Relaxed structures from a DFT study of these cases:
- C on O's site with added F near the interface of amorphous SiO2 on amorphous InGaZnO4 (model 2)
- C on O's site near the interface of amorphous SiO2 on amorphous InGaZnO4 (model 2)

They can include metastable forms and reference structures, such as a clean host or a free molecule. Learned potentials proposed many of the starting structures, and made any amorphous part.

A periodic cell (CGa20In20O149Si35Zn20, charge +4), relaxed in r2SCAN:
245
Lattice="11 0 0 0 11 0 0 0 26.7144" pbc="T T T"
O 4.929 3.261 0.011
O 3.911 9.127 0.14
Zn 10.6 3.338 0.39
O 6.664 1.152 0.52
O 7.499 3.565 0.513
O 6.809 6.664 0.61
Zn 5.675 10.518 0.804
O 7.042 9.222 0.901
O 9.824 10.455 0.964
Ga 2.739 10.512 1.111
Zn 2.876 7.641 1.158
Zn 8.377 0.751 1.344
O 10.139 7.728 1.339
Zn 0.084 0.788 1.412
Zn 2.504 2.829 1.391
Zn 0.195 6.099 1.463
O 0.965 4.126 1.696
O 4.01 6.26 1.669
O 1.651 9.145 1.742
O 9.7 2.277 1.929
O 9.212 5.244 1.94
O 1.888 1.015 2.015
O 4.311 10.767 2.069
In 8.87 9.045 2.293
In 5.87 6.584 2.47
In 8.02 3.415 2.648
O 1.39 6.703 2.991
O 3.293 3.318 3.077
O 8.354 10.923 3.227
O 7.643 7.617 3.335
In 3.007 5.42 3.35
O 6.654 2.099 3.534
In 0.18 3.467 3.488
Ga 1.283 8.486 3.496
O 6.977 5.075 3.557
Ga 8.729 5.991 3.612
Ga 4.406 10.194 3.794
Zn 4.879 2.606 3.919
O 10.665 9.472 3.925
Zn 2.26 1.372 3.965
O 3.05 8.991 4.23
Zn 10.046 0.389 4.262
O 9.43 4.11 4.34
O 4.703 6.303 4.266
O 3.979 0.843 4.534
O 0.467 1.673 4.45
Ga 7.173 0.648 4.604
O 6.048 10.003 4.572
O 9.761 6.827 4.906
O 1.646 4.605 5.03
Zn 7.012 8.388 5.053
Ga 5.89 5.234 5.225
Ga 10.192 8.572 5.503
O 8.798 1.202 5.574
O 4.666 3.783 5.573
O 1.051 7.941 5.558
Ga 2.837 8.399 6.017
In 0.281 5.879 6.054
O 8.545 9.188 6.078
Ga 2.918 3.805 6.197
O 6.59 6.841 6.231
In 9.166 3.207 6.321
O 7.203 4.329 6.252
O 6.327 1.147 6.353
O 2.611 1.98 6.482
In 4.357 0.602 6.619
O 3.635 7.002 6.892
O 3.371 9.819 7.022
O 0.361 10.893 7.034
O 9.618 5.11 7.14
Ga 7.927 5.877 7.213
Zn 6.288 2.975 7.322
Zn 8.072 0.653 7.371
Ga 1.023 1.654 7.383
O 10.996 3.097 7.422
Zn 5.321 7.316 7.822
O 2.885 4.352 7.938
O 0.082 8.91 7.872
Ga 8.067 8.861 7.875
C 0.713 10.015 7.917
O 0.99 6.23 7.978
O 8.113 2.467 8.105
O 8.827 7.278 8.232
Ga 2.819 6.194 8.379
O 6.315 8.735 8.554
O 4.285 0.819 8.689
O 8.448 10.408 8.716
Zn 3.316 2.735 8.924
Zn 10.924 4.651 8.852
O 7.091 5.539 8.882
O 5.404 3.237 8.992
In 2.709 10.373 9.026
O 1.674 1.448 9.117
Ga 0.469 7.681 9.408
O 4.413 6.233 9.496
O 2.355 7.7 9.636
Ga 5.652 4.855 9.84
Ga 8.648 6.107 9.843
Ga 8.549 2.611 9.887
O 9.95 1.43 10.079
O 10.506 6.298 10.074
Zn 9.582 10.552 10.273
O 9.154 4.276 10.354
In 5.263 1.503 10.453
Ga 0.622 1.981 10.561
In 6.68 8.935 10.598
O 0.928 3.817 10.738
O 10.895 9.089 10.668
O 3.628 2.724 10.854
O 3.136 10.474 11.002
O 7.263 2.045 11.106
Ga 3.548 7.209 11.133
O 7.921 7.18 11.159
O 5.755 10.695 11.376
O 5.971 4.826 11.627
O 8.364 9.796 11.642
Ga 2.596 3.945 11.662
O 5.22 7.955 11.803
Zn 10.45 4.78 11.886
In 1.345 10.041 11.926
O 0.819 1.106 12.142
O 3.093 5.669 12.077
In 9.557 8.116 12.363
O 2.636 8.257 12.43
Zn 6.942 3.442 12.594
In 7.31 0.369 12.672
In 6.677 6.417 12.798
O 10.685 6.439 12.787
In 4.198 9.752 12.816
O 2.391 3.558 13.426
Zn 1.285 7.176 13.386
O 6.056 2.01 13.493
O 10.257 3.543 13.547
O 8.003 4.791 13.532
O 0.245 9.066 13.555
O 8.946 0.717 13.79
O 8.069 7.63 13.844
In 0.813 2.175 13.937
O 2.375 10.535 13.882
O 5.567 10.637 14.129
In 3.379 5.172 14.244
O 5.202 6.313 14.364
Si 9.118 4.153 14.566
Si 1.105 9.938 14.679
Si 5.493 1.155 14.773
Si 9.45 0.023 15.134
O 0.104 0.167 15.061
O 2.1 6.595 15.11
O 4.012 1.641 15.167
O 8.93 9.518 15.288
O 8.285 3.042 15.391
Si 8.113 8.147 15.391
O 3.978 8.311 15.61
O 9.821 5.08 15.705
Si 5.243 7.299 15.704
O 1.531 2.568 15.76
O 6.548 8.207 15.812
O 1.441 9.024 15.949
O 6.485 1.278 16.044
Si 3.06 2.503 16.147
Si 2.504 7.821 16.134
O 3.766 4.074 16.157
O 9.056 0.779 16.482
Si 7.917 1.91 16.485
O 8.844 7.28 16.507
O 5.016 6.276 16.929
Si 9.42 5.884 17.067
Si 4.653 4.775 17.401
O 3.16 1.951 17.641
O 5.993 3.944 17.59
O 2.592 7.434 17.672
O 8.286 5.118 17.918
O 7.986 2.466 17.986
O 10.625 6.21 18.093
O 0.776 0.755 18.415
Si 7.387 3.886 18.425
Si 2.054 1.731 18.794
O 3.822 4.741 18.758
Si 2.646 7.839 19.245
O 1.442 3.146 19.265
O 9.922 9.745 19.252
O 3.032 9.388 19.454
Si 10.899 0.021 19.578
Si 10.895 6.501 19.678
O 1.212 7.419 19.834
O 2.952 1.023 19.947
O 7.208 3.893 20.009
O 3.761 6.988 20.033
Si 3.839 5.398 20.251
O 9.97 1.079 20.409
O 0.064 5.07 20.439
O 9.733 7.378 20.397
Si 2.608 10.547 20.508
Si 1.239 3.97 20.635
Si 9.353 8.935 20.578
O 1.012 10.476 20.639
O 7.766 8.989 20.949
O 2.585 4.772 21.038
O 5.162 5.108 21.085
Si 6.574 4.423 21.383
Si 9.477 0.499 21.847
O 0.992 2.865 21.8
O 9.888 9.881 21.852
O 7.861 0.449 22.012
O 7.56 5.503 22.041
O 3.253 10.387 21.961
Si 7.333 9.908 22.233
O 5.741 9.787 22.306
O 6.338 3.183 22.395
Si 4.496 10.566 22.935
O 10.16 1.389 23.014
O 4.923 1.089 23.223
Si 0.553 2.189 23.174
O 9.773 4.848 23.332
O 9.062 7.262 23.337
Si 8.42 5.771 23.362
Si 5.573 2.498 23.603
O 7.909 9.524 23.724
O 1.573 1.164 23.962
O 4.299 3.401 24.139
O 0.572 3.36 24.309
O 1.086 5.934 24.283
Si 9.034 8.532 24.321
Si 10.916 4.816 24.435
O 4.074 9.915 24.363
O 7.592 5.438 24.698
O 10.461 9.108 24.766
O 6.576 2.364 24.896
O 3.322 7.378 24.879
Si 4.236 8.648 25.313
Si 2.218 6.302 25.371
O 5.799 8.229 25.391
Si 1.523 1.208 25.572
Si 3.739 3.534 25.621
O 8.405 7.938 25.762
O 2.952 4.916 25.864
O 10.328 4.9 25.998
O 2.707 2.307 26.129
O 1.81 10.738 26.226
O 0.188 1.696 26.346
Si 6.42 2.592 26.482
Si 6.966 8.054 26.473
In 8.346 5.441 26.579
O 1.454 6.993 26.652
In 0.106 8.959 26.664

A periodic cell (CGa20In20O149Si35Zn20, charge +3, net moment 1 μB), relaxed in r2SCAN:
245
Lattice="11 0 0 0 11 0 0 0 26.7144" pbc="T T T"
O 4.888 3.234 0.011
O 3.882 9.098 0.125
Zn 10.533 3.302 0.411
O 7.452 3.558 0.513
O 6.618 1.134 0.557
O 6.772 6.659 0.577
O 7.022 9.217 0.876
O 9.808 10.423 0.943
Zn 5.655 10.503 0.918
Zn 2.868 7.602 1.144
Ga 2.707 10.486 1.084
O 10.079 7.651 1.219
Zn 8.349 0.714 1.361
Zn 0.04 0.786 1.416
Zn 2.447 2.861 1.393
Zn 0.175 6.071 1.456
O 0.897 4.116 1.688
O 3.969 6.207 1.69
O 1.631 9.106 1.7
O 9.628 2.233 1.893
O 1.872 1.006 1.957
O 9.15 5.214 1.951
O 4.239 10.674 2.124
In 8.872 8.996 2.259
In 5.844 6.559 2.45
In 7.982 3.38 2.663
O 1.357 6.688 3.003
O 3.22 3.319 3.115
O 8.328 10.886 3.245
O 7.612 7.591 3.294
In 2.992 5.445 3.435
Ga 1.229 8.474 3.445
O 6.575 2.078 3.524
In 0.202 3.538 3.566
O 6.912 5.054 3.578
Ga 8.677 5.95 3.636
O 10.568 9.331 3.757
Zn 2.233 1.385 3.881
Ga 4.286 10.179 3.877
Zn 4.826 2.626 3.977
Zn 10.02 0.378 4.301
O 9.374 4.078 4.336
O 4.688 6.39 4.281
O 0.455 1.671 4.413
O 2.815 9.118 4.378
Ga 7.131 0.64 4.588
O 3.902 0.856 4.596
O 5.962 10.011 4.583
O 9.649 6.767 4.975
Zn 6.921 8.363 4.975
O 1.59 4.638 5.125
Ga 5.847 5.291 5.258
Ga 10.075 8.569 5.404
O 8.733 1.267 5.545
O 4.617 3.85 5.603
O 0.892 7.868 5.678
O 8.394 9.129 6.018
In 0.229 5.926 6.204
Ga 2.591 8.499 6.182
O 10.717 10.328 6.186
In 9.175 3.223 6.323
Ga 2.877 3.824 6.265
O 7.186 4.386 6.279
O 6.506 6.882 6.284
O 6.315 1.181 6.368
In 4.379 0.575 6.663
O 2.699 2.011 6.699
O 3.45 6.996 6.898
C 0.604 10.658 7.01
O 3.836 9.583 7.103
O 9.613 5.083 7.242
Zn 6.286 3.002 7.324
Ga 7.868 5.886 7.28
Zn 8.056 0.693 7.35
Zn 5.112 7.873 7.441
Ga 1.033 1.549 7.451
O 0.023 3.023 7.458
O 1.315 9.757 7.594
Ga 8.042 8.87 7.826
O 2.727 4.376 8.012
O 8.127 2.511 8.123
O 8.859 7.296 8.209
O 0.903 6.32 8.338
Ga 2.844 6.198 8.458
O 6.349 8.722 8.601
O 8.589 10.409 8.6
O 4.352 0.76 8.745
Zn 0.022 4.487 8.833
Zn 3.322 2.699 8.906
O 5.378 3.263 8.984
O 7.195 5.475 9.003
O 1.715 1.31 9.198
In 2.888 10.25 9.151
Ga 0.655 7.845 9.558
O 2.552 7.93 9.617
O 4.292 6.114 9.685
Ga 8.631 2.77 9.866
Ga 5.672 4.868 9.872
Ga 8.739 6.255 9.861
O 0.462 9.646 10.132
Zn 9.728 10.591 10.135
O 9.967 1.54 10.152
O 9.45 4.461 10.239
In 5.306 1.514 10.478
O 10.319 7.124 10.511
Ga 0.688 1.969 10.592
In 6.758 8.9 10.634
O 0.993 3.824 10.777
O 3.654 2.724 10.854
O 7.346 2.18 11.09
O 3.32 10.586 11.137
O 7.817 7.115 11.235
Ga 3.629 7.191 11.181
O 5.959 10.718 11.349
O 8.593 9.739 11.547
Ga 2.668 3.954 11.69
O 5.897 4.797 11.7
O 5.248 7.978 11.879
In 1.446 10.128 11.936
Zn 10.538 4.704 11.993
O 0.849 1.135 12.197
O 3.004 5.71 12.187
In 9.569 7.956 12.413
O 2.632 8.269 12.396
In 7.52 0.407 12.534
Zn 6.913 3.437 12.646
In 6.646 6.383 12.857
In 4.25 9.728 12.871
O 10.71 6.292 13.003
Zn 1.381 7.066 13.294
O 2.45 3.499 13.446
O 0.231 9.075 13.433
O 6.15 1.906 13.473
O 10.261 3.463 13.602
O 8.018 4.753 13.579
O 8.967 0.666 13.864
O 8.056 7.599 13.896
O 2.379 10.483 13.94
In 0.859 2.139 13.995
O 5.591 10.555 14.175
In 3.4 5.101 14.309
O 5.199 6.28 14.431
Si 9.133 4.112 14.611
Si 1.072 9.858 14.644
Si 5.563 1.076 14.76
O 0.115 0.094 15.1
O 2.108 6.515 15.118
O 4.094 1.628 15.154
Si 9.468 10.957 15.198
Si 8.089 8.106 15.443
O 8.962 9.448 15.377
O 8.31 3.01 15.459
O 3.937 8.282 15.636
O 9.848 5.04 15.742
O 1.603 2.525 15.802
Si 5.218 7.292 15.751
O 6.519 8.208 15.848
O 1.351 8.896 15.893
O 6.525 1.214 16.055
Si 2.463 7.751 16.13
Si 3.139 2.443 16.165
O 3.817 4.026 16.206
O 9.088 0.736 16.538
Si 7.937 1.857 16.527
O 8.748 7.183 16.562
O 4.986 6.279 16.987
Si 9.449 5.839 17.103
Si 4.709 4.751 17.428
O 6.094 3.983 17.53
O 3.226 1.868 17.652
O 2.544 7.399 17.678
O 7.964 2.389 18.041
O 8.424 5.016 18.034
O 10.675 6.248 18.075
O 0.805 0.716 18.395
Si 7.422 3.838 18.459
Si 2.087 1.685 18.784
O 3.928 4.643 18.81
O 1.48 3.112 19.234
Si 2.652 7.799 19.248
O 9.926 9.713 19.219
O 3.05 9.345 19.455
Si 10.909 10.985 19.547
Si 10.912 6.483 19.676
O 1.235 7.382 19.883
O 2.957 0.981 19.959
O 7.128 3.857 20.023
O 3.785 6.937 19.996
Si 3.857 5.356 20.275
O 9.983 1.054 20.366
O 0.06 5.025 20.391
O 9.741 7.355 20.384
Si 2.608 10.502 20.507
Si 1.239 3.931 20.605
Si 9.351 8.912 20.553
O 1.011 10.424 20.609
O 7.76 8.968 20.908
O 2.569 4.752 21.019
O 5.136 5.093 21.182
Si 6.557 4.398 21.422
Si 9.469 0.484 21.804
O 0.986 2.825 21.763
O 9.881 9.868 21.816
O 7.85 0.434 21.941
O 7.564 5.479 22.035
O 3.232 10.341 21.965
Si 7.319 9.896 22.187
O 5.726 9.776 22.258
O 6.354 3.155 22.432
Si 4.488 10.542 22.923
O 10.139 1.38 22.97
Si 0.538 2.169 23.149
O 4.912 1.069 23.186
O 9.771 4.848 23.313
O 9.034 7.262 23.308
Si 8.416 5.763 23.363
Si 5.56 2.464 23.62
O 7.896 9.531 23.676
O 1.543 1.14 23.944
O 4.282 3.367 24.134
O 0.561 3.345 24.27
O 1.068 5.915 24.269
Si 9.008 8.533 24.295
Si 10.9 4.795 24.432
O 4.072 9.905 24.351
O 7.6 5.427 24.702
O 10.439 9.104 24.726
O 3.3 7.37 24.84
O 6.541 2.31 24.919
Si 2.205 6.29 25.349
Si 4.214 8.633 25.301
O 5.773 8.209 25.359
Si 1.488 1.193 25.56
Si 3.71 3.511 25.614
O 8.366 7.954 25.723
O 2.947 4.908 25.835
O 10.304 4.859 25.983
O 2.663 2.302 26.109
O 1.792 10.718 26.19
O 0.148 1.676 26.32
Si 6.936 8.051 26.449
Si 6.383 2.565 26.506
In 8.333 5.435 26.603
O 1.45 6.976 26.63
In 0.086 8.939 26.629

A periodic cell (CGa20In20O149Si35Zn20, charge +3, net moment 1 μB), relaxed in r2SCAN:
245
Lattice="11 0 0 0 11 0 0 0 26.7144" pbc="T T T"
O 4.902 3.263 0.01
O 3.83 9.092 0.178
Zn 10.583 3.341 0.388
O 6.684 1.201 0.541
O 7.465 3.627 0.544
O 6.782 6.702 0.644
O 7.026 9.264 0.936
Zn 5.701 10.588 0.88
O 9.816 10.458 0.988
Ga 2.704 10.49 1.113
Zn 2.81 7.61 1.235
O 10.08 7.708 1.291
Zn 0.055 0.811 1.429
Zn 8.377 0.763 1.397
Zn 2.501 2.853 1.387
Zn 0.171 6.102 1.467
O 0.958 4.127 1.665
O 3.993 6.243 1.706
O 1.607 9.153 1.8
O 9.68 2.311 1.931
O 1.869 1.031 1.974
O 9.202 5.265 1.998
O 4.274 10.855 2.046
In 8.903 9.047 2.353
In 5.846 6.597 2.512
In 8.001 3.435 2.685
O 1.384 6.692 2.953
O 3.297 3.302 3.095
O 8.38 10.939 3.26
In 2.997 5.409 3.394
O 7.634 7.624 3.354
In 0.153 3.51 3.477
O 6.645 2.099 3.568
O 6.959 5.087 3.597
Ga 1.274 8.458 3.58
Ga 8.717 6.011 3.687
Ga 4.373 10.268 3.771
Zn 2.254 1.44 3.88
Zn 4.878 2.617 3.983
O 10.607 9.411 3.973
O 3.111 9.002 4.213
Zn 10.104 0.377 4.337
O 4.688 6.294 4.326
O 0.483 1.724 4.447
O 9.433 4.16 4.392
O 6.002 10.052 4.549
Ga 7.194 0.641 4.625
O 3.914 0.881 4.59
Zn 6.886 8.39 5.03
O 1.664 4.588 5.078
O 9.666 6.885 5.071
Ga 5.902 5.229 5.273
O 1.236 7.821 5.47
O 8.812 1.219 5.595
Ga 10.039 8.67 5.629
O 4.679 3.773 5.673
In 0.323 5.954 6.029
Ga 2.949 8.337 5.985
O 8.291 9.273 6.067
O 6.637 6.821 6.242
Ga 2.905 3.804 6.267
O 7.275 4.329 6.27
O 6.335 1.132 6.38
In 9.261 3.174 6.369
In 4.376 0.543 6.643
O 0.277 10.883 6.638
O 2.697 1.994 6.786
O 3.781 7.019 6.955
O 3.246 9.825 7.043
C 0.081 9.681 7.071
O 9.741 5.062 7.206
Ga 8.049 5.881 7.159
Zn 6.327 2.968 7.308
Zn 8.072 0.643 7.382
Ga 1.031 1.442 7.46
O 0.04 2.928 7.573
Zn 5.482 7.173 7.915
Ga 7.988 8.86 7.864
O 2.797 4.388 8.015
O 1.06 6.381 7.962
O 8.137 2.459 8.14
O 8.899 7.322 8.19
O 0.618 9.292 8.15
Ga 2.885 6.246 8.386
O 6.291 8.735 8.634
O 4.367 0.713 8.733
O 8.542 10.373 8.684
Zn 3.411 2.676 8.803
Zn 0.138 4.61 8.79
O 7.091 5.619 8.841
O 5.422 3.224 8.993
In 2.902 10.154 9.087
O 1.542 0.915 9.162
Ga 0.504 7.668 9.385
O 4.438 6.201 9.558
O 2.436 7.792 9.669
Ga 5.71 4.831 9.84
Ga 8.701 6.072 9.819
Ga 8.561 2.598 9.92
O 10.57 6.198 10.008
O 9.917 1.398 10.198
Zn 9.617 10.496 10.266
In 5.258 1.45 10.491
Ga 0.658 1.828 10.54
O 8.997 4.281 10.506
O 3.521 2.591 10.746
O 0.911 3.688 10.679
In 6.714 8.898 10.66
O 10.903 8.999 10.697
O 7.25 1.998 11.122
O 3.2 10.39 11.077
O 7.969 7.138 11.152
Ga 3.595 7.162 11.172
O 5.782 10.65 11.44
Ga 2.583 3.871 11.595
O 5.965 4.773 11.639
O 8.404 9.764 11.674
Zn 10.428 4.706 11.86
O 5.264 7.897 11.865
In 1.382 9.955 11.936
O 3.068 5.596 12.044
O 0.851 1.011 12.159
In 9.591 8.063 12.363
O 2.674 8.175 12.491
Zn 6.983 3.398 12.582
In 7.356 0.349 12.684
In 6.719 6.356 12.795
O 10.712 6.369 12.756
In 4.235 9.69 12.89
O 2.438 3.461 13.368
Zn 1.299 7.089 13.395
O 6.083 1.981 13.528
O 10.29 3.506 13.567
O 8.015 4.736 13.565
O 0.262 8.998 13.569
O 8.976 0.714 13.826
O 8.11 7.564 13.849
In 0.836 2.113 13.915
O 2.394 10.465 13.92
In 3.398 5.085 14.202
O 5.614 10.594 14.182
O 5.217 6.228 14.353
Si 9.149 4.114 14.583
Si 1.117 9.867 14.697
Si 5.529 1.116 14.801
O 0.122 0.094 15.095
O 2.124 6.498 15.125
O 4.033 1.569 15.191
Si 9.467 10.987 15.157
O 8.905 9.494 15.278
O 8.337 3.007 15.433
Si 8.123 8.104 15.384
O 3.991 8.231 15.596
O 1.556 2.539 15.732
O 9.841 5.066 15.711
Si 5.258 7.217 15.686
O 6.554 8.136 15.789
O 1.448 8.931 15.955
O 6.507 1.267 16.082
Si 3.076 2.45 16.145
O 3.809 4.006 16.145
Si 2.522 7.738 16.134
O 9.073 0.73 16.517
Si 7.949 1.877 16.517
O 8.863 7.268 16.52
O 5.053 6.205 16.923
Si 9.419 5.861 17.071
Si 4.651 4.72 17.41
O 3.143 1.914 17.646
O 5.969 3.886 17.715
O 2.63 7.395 17.684
O 8.262 5.094 17.891
O 8.012 2.441 18.015
O 10.611 6.176 18.114
O 0.764 0.71 18.415
Si 7.41 3.857 18.467
O 3.742 4.732 18.718
Si 2.035 1.694 18.797
O 1.415 3.106 19.267
Si 2.657 7.805 19.257
O 9.9 9.712 19.263
O 3.049 9.351 19.485
Si 10.889 10.98 19.582
Si 10.892 6.479 19.694
O 1.21 7.397 19.827
O 2.934 0.99 19.951
O 7.326 3.88 20.061
O 3.755 6.943 20.058
Si 3.825 5.345 20.227
O 9.972 1.054 20.404
O 9.734 7.356 20.421
O 0.07 5.049 20.452
Si 2.603 10.517 20.526
Si 1.229 3.932 20.64
Si 9.336 8.911 20.601
O 1.006 10.425 20.633
O 2.59 4.713 21.038
O 5.178 5.018 20.987
O 7.748 8.961 20.97
Si 6.591 4.393 21.395
Si 9.455 0.488 21.841
O 0.97 2.832 21.8
O 9.873 9.873 21.858
O 7.835 0.437 21.973
O 3.237 10.391 21.985
O 7.492 5.515 22.098
Si 7.306 9.902 22.238
O 5.713 9.778 22.315
O 6.331 3.155 22.4
O 10.118 1.388 23.009
Si 4.478 10.557 22.971
Si 0.514 2.182 23.184
O 4.928 1.074 23.261
O 9.741 4.883 23.334
Si 8.38 5.791 23.405
O 9.003 7.289 23.352
Si 5.57 2.493 23.627
O 7.888 9.561 23.732
O 1.531 1.157 23.966
O 4.289 3.399 24.136
O 0.527 3.368 24.295
O 1.066 5.936 24.285
Si 8.996 8.555 24.346
Si 10.884 4.83 24.441
O 4.041 9.912 24.393
O 7.586 5.454 24.754
O 10.431 9.115 24.775
O 6.575 2.394 24.916
O 3.307 7.372 24.872
Si 2.198 6.307 25.377
O 5.762 8.261 25.435
Si 4.191 8.647 25.358
Si 1.493 1.198 25.58
Si 3.715 3.529 25.617
O 8.356 7.977 25.776
O 2.93 4.912 25.853
O 10.302 4.908 26
O 2.685 2.3 26.109
O 1.773 10.724 26.222
O 0.154 1.694 26.335
Si 6.416 2.635 26.505
Si 6.932 8.094 26.517
In 8.347 5.502 26.644
O 1.435 7.001 26.65
In 0.087 8.973 26.679

A periodic cell (CGa20In20O149Si35Zn20, charge +3, net moment 1 μB), relaxed in r2SCAN:
245
Lattice="11 0 0 0 11 0 0 0 26.7144" pbc="T T T"
O 3.963 9.118 0.082
Zn 10.547 3.283 0.426
O 6.614 1.079 0.513
O 7.474 3.488 0.494
O 6.813 6.617 0.596
Zn 5.636 10.441 0.809
O 7.021 9.161 0.875
O 9.809 10.399 0.924
Zn 2.938 7.615 1.058
Ga 2.751 10.524 1.06
Zn 8.341 0.686 1.342
O 10.127 7.656 1.276
Zn 0.043 0.756 1.423
Zn 2.43 2.821 1.409
Zn 0.191 6.05 1.475
O 1.681 9.111 1.593
O 0.893 4.101 1.722
O 4.014 6.244 1.673
O 9.626 2.189 1.88
O 9.166 5.15 1.93
O 1.872 0.973 1.986
O 4.285 10.651 2.1
In 8.848 8.985 2.225
In 5.868 6.581 2.483
In 7.976 3.317 2.654
O 1.386 6.708 2.994
O 3.252 3.32 3.072
O 8.32 10.845 3.242
O 7.665 7.566 3.345
Ga 1.344 8.512 3.316
In 2.993 5.418 3.365
O 6.581 2.021 3.521
In 0.173 3.495 3.594
O 6.916 5.014 3.553
Ga 8.68 5.873 3.597
O 10.744 9.432 3.755
Ga 4.361 10.136 3.847
Zn 4.811 2.556 3.902
Zn 2.171 1.272 3.961
Zn 9.937 0.362 4.32
O 4.679 6.295 4.286
O 2.933 8.985 4.286
O 0.385 1.604 4.398
O 9.316 3.973 4.359
O 3.903 0.799 4.535
Ga 7.109 0.615 4.633
O 6.011 9.967 4.629
O 9.839 6.625 4.798
O 1.604 4.6 5.067
Zn 7.062 8.398 5.06
Ga 5.84 5.193 5.223
Ga 10.203 8.387 5.16
O 4.63 3.721 5.58
O 8.672 1.14 5.659
O 0.899 7.903 5.814
O 8.707 9.114 5.929
Ga 2.673 8.397 6.089
Ga 2.868 3.74 6.194
In 0.284 5.832 6.222
O 6.541 6.88 6.233
O 7.144 4.374 6.317
O 6.192 1.165 6.371
In 9.1 3.208 6.397
O 2.473 1.928 6.467
In 4.205 0.643 6.649
O 3.59 7.02 6.923
O 3.322 9.806 7.039
O 0.031 10.966 7.104
Zn 6.188 2.99 7.326
O 9.542 5.202 7.251
Ga 7.823 5.937 7.295
O 10.96 3.132 7.442
Zn 7.786 0.624 7.478
Ga 0.942 1.619 7.493
Zn 5.339 7.629 7.559
C 10.93 9.858 7.744
Ga 9.046 9.06 7.777
O 2.913 4.276 7.929
O 8.045 2.447 8.146
O 1.076 6.229 8.151
O 8.473 7.454 8.342
Ga 2.923 6.104 8.418
O 0.908 9.346 8.353
O 4.332 0.787 8.729
O 8.126 10.281 8.818
Zn 3.264 2.66 8.986
O 5.404 3.209 9.047
Zn 10.921 4.691 8.985
O 7.1 5.486 8.983
O 5.39 8.825 8.956
O 1.641 1.446 9.167
In 3.522 9.818 9.171
Ga 0.651 7.76 9.562
O 4.258 6.011 9.727
O 2.523 7.81 9.739
Ga 8.536 2.663 9.909
Ga 5.645 4.809 9.922
Ga 8.641 6.169 9.874
O 9.922 1.442 10.065
O 10.471 6.473 10.062
Zn 9.501 10.604 10.336
O 9.237 4.316 10.353
In 5.271 1.525 10.499
In 6.752 8.954 10.495
Ga 0.609 1.983 10.583
O 10.875 9.14 10.748
O 0.921 3.831 10.81
O 3.639 2.759 10.904
O 3.209 10.543 11.061
O 7.289 2.094 11.163
Ga 3.653 7.154 11.234
O 7.925 7.209 11.209
O 5.806 10.711 11.382
Ga 2.598 3.96 11.723
O 5.976 4.834 11.717
O 8.369 9.798 11.688
O 5.291 7.959 11.884
In 1.397 10.085 11.905
Zn 10.44 4.749 11.978
O 0.776 1.112 12.168
O 3.008 5.696 12.226
In 9.597 8.121 12.382
O 2.685 8.283 12.457
In 7.317 0.368 12.702
Zn 6.952 3.457 12.668
O 10.724 6.432 12.794
In 6.695 6.457 12.839
In 4.247 9.76 12.829
Zn 1.351 7.156 13.354
O 2.436 3.508 13.483
O 6.084 2.012 13.556
O 10.283 3.51 13.613
O 8.049 4.794 13.58
O 0.28 9.066 13.555
O 8.929 0.696 13.858
O 8.126 7.624 13.893
O 2.386 10.574 13.895
In 0.857 2.139 13.979
O 5.596 10.633 14.169
In 3.392 5.146 14.312
O 5.228 6.285 14.428
Si 9.143 4.136 14.618
Si 1.127 9.936 14.674
Si 5.526 1.142 14.821
O 0.12 0.157 15.085
O 2.11 6.59 15.133
Si 9.471 0.006 15.186
O 4.047 1.631 15.222
Si 8.139 8.133 15.437
O 8.969 9.499 15.379
O 8.302 3.043 15.459
O 3.997 8.304 15.649
O 9.859 5.066 15.748
Si 5.261 7.291 15.745
O 1.558 2.547 15.815
O 6.568 8.199 15.843
O 1.47 9.032 15.955
O 6.516 1.25 16.097
Si 2.513 7.817 16.145
Si 3.089 2.49 16.191
O 3.783 4.066 16.215
O 9.096 0.776 16.536
Si 7.943 1.892 16.535
O 8.833 7.247 16.566
O 5.021 6.289 16.99
Si 9.458 5.868 17.105
Si 4.698 4.772 17.433
O 6.061 3.964 17.544
O 3.202 1.936 17.684
O 2.578 7.417 17.685
O 7.994 2.438 18.044
O 8.369 5.081 17.997
O 10.681 6.219 18.101
O 0.795 0.757 18.409
Si 7.411 3.875 18.448
Si 2.069 1.728 18.81
O 3.917 4.692 18.818
O 9.926 9.739 19.217
O 1.46 3.151 19.262
Si 2.66 7.827 19.25
O 3.045 9.38 19.445
Si 10.903 0.012 19.552
Si 10.92 6.499 19.69
O 1.239 7.409 19.875
O 2.941 1.014 19.981
O 7.134 3.896 20.015
O 3.784 6.977 20.027
Si 3.86 5.393 20.288
O 9.977 1.072 20.382
O 0.066 5.062 20.444
O 9.747 7.375 20.384
Si 9.358 8.931 20.546
Si 2.6 10.525 20.506
Si 1.243 3.966 20.636
O 1.004 10.444 20.613
O 7.768 8.982 20.896
O 2.581 4.779 21.042
O 5.144 5.128 21.188
Si 6.561 4.422 21.415
Si 9.475 0.492 21.819
O 0.993 2.851 21.785
O 9.883 9.875 21.822
O 7.858 0.44 21.97
O 7.577 5.49 22.037
O 3.228 10.337 21.96
O 5.737 9.784 22.22
Si 7.33 9.897 22.182
O 6.353 3.172 22.416
Si 4.502 10.546 22.89
O 10.154 1.381 22.986
O 4.908 1.077 23.146
Si 0.551 2.173 23.159
O 9.772 4.826 23.331
O 9.065 7.248 23.317
Si 8.428 5.756 23.366
Si 5.56 2.465 23.595
O 7.891 9.503 23.672
O 1.568 1.149 23.94
O 4.286 3.362 24.129
O 0.571 3.336 24.295
O 1.076 5.903 24.264
Si 9.023 8.525 24.293
O 4.136 9.892 24.324
Si 10.908 4.785 24.443
O 7.598 5.426 24.699
O 10.451 9.111 24.721
O 3.307 7.376 24.826
O 6.547 2.285 24.888
Si 2.219 6.285 25.334
O 5.808 8.137 25.339
Si 4.264 8.615 25.261
Si 1.513 1.203 25.555
Si 3.729 3.513 25.615
O 8.403 7.941 25.731
O 2.979 4.919 25.829
O 10.321 4.85 25.997
O 2.671 2.32 26.119
O 1.86 10.735 26.164
O 0.172 1.658 26.333
Si 6.963 7.994 26.442
Si 6.391 2.52 26.477
In 8.33 5.36 26.594
O 1.466 6.966 26.619
In 0.095 8.913 26.62
O 4.915 3.22 26.71
